Relaxed structures from a DFT study of CH3CHCH adsorbed on Si-terminated Mo3Si(110)

They can include metastable forms and reference structures, such as a clean host or a free molecule. Learned potentials proposed many of the starting structures, and made any amorphous part.

A slab (C3H5Mo48Si24), relaxed in rev-vdW-DF2 with the first 32 atoms held:
80
Lattice="11.9807 0 0 -3.9936 11.2955 0 0 0 25" pbc="T T F"
Si 5.99 0 6
Si 9.984 1.412 6
Si 1.997 2.824 6
Si 5.99 4.236 6
Si -1.997 5.648 6
Si 1.997 7.06 6
Si 5.99 8.472 6
Si -1.997 9.884 6
Mo 0.499 0.706 6.865
Mo 3.494 0.706 6.865
Mo -0.499 3.53 6.865
Mo 8.486 3.53 6.865
Mo 4.493 6.354 6.865
Mo 7.488 6.354 6.865
Mo 0.499 9.178 6.865
Mo 3.494 9.178 6.865
Mo 7.987 0.706 7.729
Mo 5.99 2.118 7.729
Mo 3.994 3.53 7.729
Mo 1.997 4.942 7.729
Mo 0 6.354 7.729
Mo -1.997 7.766 7.729
Mo 7.987 9.178 7.729
Mo 5.99 10.589 7.729
Mo 1.498 2.118 8.594
Mo 10.483 2.118 8.594
Mo 6.489 4.942 8.594
Mo 9.485 4.942 8.594
Mo 2.496 7.766 8.594
Mo 5.491 7.766 8.594
Mo -1.498 10.589 8.594
Mo 1.498 10.589 8.594
Si 0.015 0.012 9.445
Si 3.986 1.406 9.431
Si 7.994 2.837 9.428
Si -0.008 4.222 9.439
Si 3.999 5.661 9.44
Si 7.986 7.056 9.434
Si 3.984 9.872 9.433
Si 0 8.474 9.45
Mo 9.422 0.623 10.315
Mo 6.552 0.795 10.317
Mo 5.427 3.447 10.319
Mo 2.556 3.614 10.319
Mo 1.423 6.282 10.318
Mo -1.432 6.428 10.318
Mo 6.544 9.264 10.309
Mo -2.534 9.101 10.356
Mo 1.998 9.189 11.146
Mo 0.014 10.61 11.136
Mo 2.013 0.731 11.165
Mo -0.002 2.115 11.161
Mo 9.976 3.52 11.153
Mo 7.982 4.925 11.151
Mo 5.983 6.35 11.155
Mo 3.992 7.768 11.163
Mo 8.396 7.617 12.021
Mo 4.45 2.06 12.113
Mo 7.538 2.188 12.101
Mo 0.434 4.868 12.094
Mo 3.535 5.01 12.112
Mo 4.451 10.526 12.105
Mo 7.531 10.648 12.093
Mo -0.406 7.914 12.176
Si 6.039 0.068 12.685
Si 9.94 1.342 12.687
Si 2.037 2.906 12.692
Si 5.941 4.172 12.688
Si -1.943 5.709 12.686
Si 1.942 6.991 12.68
Si 6.047 8.536 12.689
Si -2.024 9.941 12.758
C -1.413 8.878 14.169
H 0.671 9.344 14.253
C -0.1 8.622 14.548
H -2.194 8.293 14.675
H -0.404 6.805 15.679
H 1.284 7.375 15.663
C 0.235 7.701 15.689
H 0.07 8.221 16.649

A slab (C3H5Mo48Si24), relaxed in rev-vdW-DF2 with the first 32 atoms held:
80
Lattice="11.9807 0 0 -3.9936 11.2955 0 0 0 25" pbc="T T F"
Si 5.99 0 6
Si 9.984 1.412 6
Si 1.997 2.824 6
Si 5.99 4.236 6
Si -1.997 5.648 6
Si 1.997 7.06 6
Si 5.99 8.472 6
Si -1.997 9.884 6
Mo 0.499 0.706 6.865
Mo 3.494 0.706 6.865
Mo -0.499 3.53 6.865
Mo 8.486 3.53 6.865
Mo 4.493 6.354 6.865
Mo 7.488 6.354 6.865
Mo 0.499 9.178 6.865
Mo 3.494 9.178 6.865
Mo 7.987 0.706 7.729
Mo 5.99 2.118 7.729
Mo 3.994 3.53 7.729
Mo 1.997 4.942 7.729
Mo 0 6.354 7.729
Mo -1.997 7.766 7.729
Mo 7.987 9.178 7.729
Mo 5.99 10.589 7.729
Mo 1.498 2.118 8.594
Mo 10.483 2.118 8.594
Mo 6.489 4.942 8.594
Mo 9.485 4.942 8.594
Mo 2.496 7.766 8.594
Mo 5.491 7.766 8.594
Mo -1.498 10.589 8.594
Mo 1.498 10.589 8.594
Si 0.003 0.002 9.434
Si 3.984 1.402 9.428
Si 7.995 2.837 9.434
Si -0.011 4.226 9.44
Si 3.997 5.657 9.431
Si 0.011 8.484 9.439
Si 3.988 9.865 9.445
Si 7.985 7.059 9.45
Mo 9.421 0.626 10.309
Mo 6.547 0.793 10.315
Mo 5.428 3.441 10.317
Mo 2.553 3.618 10.319
Mo 1.438 6.269 10.319
Mo -1.455 6.448 10.318
Mo -2.544 9.091 10.318
Mo 6.549 9.239 10.356
Mo 7.977 4.938 11.146
Mo 5.976 6.334 11.136
Mo 2.011 0.717 11.151
Mo 0.001 2.126 11.155
Mo 9.982 3.53 11.163
Mo 3.976 7.742 11.165
Mo 1.999 9.18 11.161
Mo 0.007 10.6 11.153
Mo 7.598 10.723 12.021
Mo 4.443 2.048 12.101
Mo 7.534 2.179 12.105
Mo 0.448 4.881 12.112
Mo 3.535 5.001 12.113
Mo -0.451 7.852 12.093
Mo 4.452 10.53 12.093
Mo 8.377 7.629 12.176
Si 6.041 0.065 12.687
Si 9.942 1.337 12.689
Si 2.041 2.892 12.688
Si 5.943 4.168 12.685
Si -1.95 5.722 12.68
Si 1.933 6.994 12.692
Si -2.035 9.813 12.686
Si 5.928 8.479 12.757
C 7.137 8.264 14.167
H 7.398 6.145 14.258
C 7.821 7.115 14.546
H 7.426 9.199 14.669
H 9.461 6.233 15.662
C 8.807 7.116 15.683
H -2.539 8.014 15.66
H 8.267 7.109 16.646

A slab (C3H5Mo48Si24), relaxed in rev-vdW-DF2 with the first 32 atoms held:
80
Lattice="11.9807 0 0 -3.9936 11.2955 0 0 0 25" pbc="T T F"
Si 5.99 0 6
Si 9.984 1.412 6
Si 1.997 2.824 6
Si 5.99 4.236 6
Si -1.997 5.648 6
Si 1.997 7.06 6
Si 5.99 8.472 6
Si -1.997 9.884 6
Mo 0.499 0.706 6.865
Mo 3.494 0.706 6.865
Mo -0.499 3.53 6.865
Mo 8.486 3.53 6.865
Mo 4.493 6.354 6.865
Mo 7.488 6.354 6.865
Mo 0.499 9.178 6.865
Mo 3.494 9.178 6.865
Mo 7.987 0.706 7.729
Mo 5.99 2.118 7.729
Mo 3.994 3.53 7.729
Mo 1.997 4.942 7.729
Mo 0 6.354 7.729
Mo -1.997 7.766 7.729
Mo 7.987 9.178 7.729
Mo 5.99 10.589 7.729
Mo 1.498 2.118 8.594
Mo 10.483 2.118 8.594
Mo 6.489 4.942 8.594
Mo 9.485 4.942 8.594
Mo 2.496 7.766 8.594
Mo 5.491 7.766 8.594
Mo -1.498 10.589 8.594
Mo 1.498 10.589 8.594
Si 0.011 0.009 9.44
Si 3.986 1.399 9.433
Si 7.997 2.834 9.428
Si -0.003 4.234 9.434
Si 4 5.666 9.445
Si 7.976 7.048 9.439
Si 3.99 9.875 9.431
Si 0.003 8.472 9.45
Mo 9.428 0.618 10.319
Mo 6.552 0.795 10.317
Mo 5.434 3.443 10.315
Mo 2.56 3.61 10.309
Mo -1.449 6.441 10.318
Mo -2.539 9.084 10.318
Mo 6.549 9.262 10.319
Mo 1.438 6.293 10.356
Mo 2.012 9.198 11.136
Mo 0.01 10.594 11.146
Mo 1.999 0.706 11.163
Mo -0.001 2.11 11.155
Mo 9.97 3.519 11.151
Mo 7.981 4.932 11.153
Mo 5.988 6.351 11.161
Mo 4.011 7.789 11.165
Mo 0.389 4.807 12.021
Mo 4.447 2.057 12.105
Mo 7.538 2.188 12.101
Mo 3.535 5.002 12.093
Mo 8.438 7.679 12.094
Mo 4.453 10.53 12.113
Mo 7.538 10.651 12.112
Mo -0.39 7.904 12.175
Si 6.038 0.069 12.685
Si 9.94 1.344 12.688
Si 2.038 2.898 12.689
Si 5.939 4.171 12.687
Si -1.957 5.72 12.687
Si 6.054 8.537 12.692
Si -2.044 9.81 12.679
Si 2.059 7.053 12.758
C 0.854 7.278 14.169
H 0.6 9.398 14.246
C 0.175 8.432 14.544
H 0.564 6.348 14.678
H -1.436 7.543 15.681
C -0.805 8.445 15.686
H -1.463 9.324 15.655
H -0.259 8.471 16.645

A slab (C3H5Mo48Si24), relaxed in rev-vdW-DF2 with the first 32 atoms held:
80
Lattice="11.9807 0 0 -3.9936 11.2955 0 0 0 25" pbc="T T F"
Si 5.99 0 6
Si 9.984 1.412 6
Si 1.997 2.824 6
Si 5.99 4.236 6
Si -1.997 5.648 6
Si 1.997 7.06 6
Si 5.99 8.472 6
Si -1.997 9.884 6
Mo 0.499 0.706 6.865
Mo 3.494 0.706 6.865
Mo -0.499 3.53 6.865
Mo 8.486 3.53 6.865
Mo 4.493 6.354 6.865
Mo 7.488 6.354 6.865
Mo 0.499 9.178 6.865
Mo 3.494 9.178 6.865
Mo 7.987 0.706 7.729
Mo 5.99 2.118 7.729
Mo 3.994 3.53 7.729
Mo 1.997 4.942 7.729
Mo 0 6.354 7.729
Mo -1.997 7.766 7.729
Mo 7.987 9.178 7.729
Mo 5.99 10.589 7.729
Mo 1.498 2.118 8.594
Mo 10.483 2.118 8.594
Mo 6.489 4.942 8.594
Mo 9.485 4.942 8.594
Mo 2.496 7.766 8.594
Mo 5.491 7.766 8.594
Mo -1.498 10.589 8.594
Mo 1.498 10.589 8.594
Si -0.002 0.004 9.449
Si 3.992 1.398 9.428
Si 7.995 2.831 9.437
Si -0.007 4.218 9.435
Si 4.002 5.659 9.429
Si 7.984 7.056 9.439
Si 0.004 8.487 9.445
Si 3.983 9.87 9.44
Mo 9.441 0.613 10.322
Mo 6.546 0.788 10.319
Mo 5.43 3.441 10.318
Mo 2.558 3.619 10.315
Mo 1.437 6.268 10.314
Mo -1.434 6.433 10.309
Mo 6.542 9.264 10.313
Mo -2.557 9.123 10.35
Mo 2.011 0.728 11.115
Mo 0.004 2.118 11.161
Mo 9.981 3.528 11.158
Mo 7.981 4.929 11.154
Mo 5.978 6.343 11.151
Mo 3.989 7.759 11.155
Mo 1.987 9.172 11.162
Mo -0.002 10.598 11.168
Mo 8.406 7.658 12.032
Mo 4.444 2.052 12.108
Mo 7.53 2.174 12.111
Mo 0.453 4.88 12.101
Mo 3.543 5.013 12.1
Mo -0.46 7.807 12.108
Mo 4.445 10.505 12.094
Mo 7.587 10.748 12.178
Si 6.039 0.058 12.689
Si 9.925 1.348 12.694
Si 2.045 2.894 12.68
Si 5.941 4.165 12.688
Si -1.958 5.705 12.681
Si 1.949 6.995 12.688
Si 6.043 8.542 12.673
Si -1.975 9.796 12.786
C -2.85 10.797 14.095
H 1.56 0.5 14.281
H 7.603 9.452 14.729
C 7.935 10.495 14.72
H 11.521 1.16 15.543
C 11.273 0.104 15.724
H 6.186 11.289 15.72
H 7.629 11.137 16.739

A slab (C3H5Mo48Si24), relaxed in rev-vdW-DF2 with the first 32 atoms held:
80
Lattice="11.9807 0 0 -3.9936 11.2955 0 0 0 25" pbc="T T F"
Si 5.99 0 6
Si 9.984 1.412 6
Si 1.997 2.824 6
Si 5.99 4.236 6
Si -1.997 5.648 6
Si 1.997 7.06 6
Si 5.99 8.472 6
Si -1.997 9.884 6
Mo 0.499 0.706 6.865
Mo 3.494 0.706 6.865
Mo -0.499 3.53 6.865
Mo 8.486 3.53 6.865
Mo 4.493 6.354 6.865
Mo 7.488 6.354 6.865
Mo 0.499 9.178 6.865
Mo 3.494 9.178 6.865
Mo 7.987 0.706 7.729
Mo 5.99 2.118 7.729
Mo 3.994 3.53 7.729
Mo 1.997 4.942 7.729
Mo 0 6.354 7.729
Mo -1.997 7.766 7.729
Mo 7.987 9.178 7.729
Mo 5.99 10.589 7.729
Mo 1.498 2.118 8.594
Mo 10.483 2.118 8.594
Mo 6.489 4.942 8.594
Mo 9.485 4.942 8.594
Mo 2.496 7.766 8.594
Mo 5.491 7.766 8.594
Mo -1.498 10.589 8.594
Mo 1.498 10.589 8.594
Si 3.99 1.403 9.431
Si 7.998 2.833 9.44
Si -0.008 4.223 9.434
Si 4.003 5.658 9.428
Si 7.984 7.058 9.434
Si 0.006 8.49 9.445
Si 3.983 9.871 9.439
Si 0.002 0.001 9.45
Mo 9.442 0.612 10.318
Mo 6.549 0.791 10.319
Mo 5.434 3.442 10.319
Mo 2.559 3.619 10.317
Mo 1.44 6.267 10.315
Mo -1.434 6.434 10.309
Mo 6.538 9.264 10.318
Mo -2.556 9.116 10.356
Mo 2.011 0.726 11.136
Mo 0.01 2.122 11.146
Mo 9.986 3.53 11.163
Mo 7.986 4.934 11.155
Mo 5.976 6.343 11.151
Mo 3.987 7.755 11.153
Mo 1.994 9.175 11.161
Mo 0.018 10.613 11.165
Mo 8.376 7.631 12.022
Mo 4.453 2.058 12.113
Mo 7.539 2.179 12.112
Mo 0.453 4.881 12.105
Mo 3.544 5.012 12.101
Mo -0.458 7.825 12.093
Mo 4.445 10.503 12.093
Mo 7.597 10.726 12.176
Si 6.055 0.066 12.692
Si 9.937 1.337 12.68
Si 2.044 2.892 12.685
Si 5.946 4.168 12.688
Si -1.955 5.723 12.689
Si 1.946 6.994 12.687
Si 6.029 8.543 12.686
Si -1.932 9.878 12.757
C -3.141 10.091 14.166
H 0.592 0.914 14.259
C -3.825 11.24 14.547
H 8.552 9.156 14.668
H 10.508 0.824 15.664
H 6.541 10.339 15.669
C 7.172 11.24 15.686
H 7.716 11.255 16.646
